Crystal record: Ge2CdO2I2 (C2/m)

Ge2CdO2I2 was built from Pb2CdO2I2 (C2/m; itself a constructed crystal) by replacing Pb by Ge.

Method
The geometry is from r2SCAN+rVV10 (our DFT code, 500 eV cutoff) under symmetry constraints. Single-point runs followed with the hybrid HSE06 (VASP). Values from rVV10 (our DFT code) follow a separate relaxation.

Computing times, on virtual CPUs of a shared AMD EPYC server
Method | k-points | One run
r2SCAN+rVV10 (our DFT code) | 7×7×4 | 86 s on 1 CPU
rVV10 (our DFT code) | 7×7×4 | 45 s on 1 CPU
r2SCAN+rVV10 (our DFT code, second run) | 7×7×4 | 2.7 min on 2 CPUs
HSE06 (VASP) | 4×4×2 | not given
DSH (our DFT code) | 4×4×2 | 1.8 min on 1 CPU
One run is the wall time to compute the 7-atom cell from scratch, at fixed geometry with those k-points, plus any analysis of its bands, orbitals and charges, which differs between methods. One run of DSH (our DFT code) leaves out the run for its permittivity.

A machine-learned potential finds that this structure, once disturbed, distorts and gains at least 32 meV per atom. Spin-orbit coupling is left out of the properties listed below, though the crystal holds I. The formation energy's elemental references include the I2 molecule.

Structure
data_Ge2CdO2I2
_symmetry_space_group_name_H-M 'C2/m'
_symmetry_Int_Tables_number 12
_cell_length_a 12.434
_cell_length_b 3.829
_cell_length_c 8.095
_cell_angle_alpha 90
_cell_angle_beta 123.02
_cell_angle_gamma 90
loop_
_atom_site_label
_atom_site_fract_x
_atom_site_fract_y
_atom_site_fract_z
O1 0.2067 0 0.0593
Cd1 0 0 0
I1 0.5713 0 0.3171
Ge1 0.8037 0 0.1817

Properties
Property | Method and value
Band gap (eV) | r2SCAN+rVV10 gives 2.11, HSE06 gives 2.68, rVV10 gives 1.73
Formation energy (eV/atom) | r2SCAN+rVV10 gives −0.988, rVV10 gives −1.050
Volume per atom (Å³) | r2SCAN+rVV10 gives 23.08, rVV10 gives 23.86
Harmonic-mean electron mass (m_e) | r2SCAN+rVV10 gives 0.441, rVV10 gives 0.447

In r2SCAN+rVV10 the gap is indirect; the valence edge is mainly I p; the conduction edge is mainly Ge p.

Stability
At 0 K, r2SCAN+rVV10 finds a vibration that is very soft or unstable.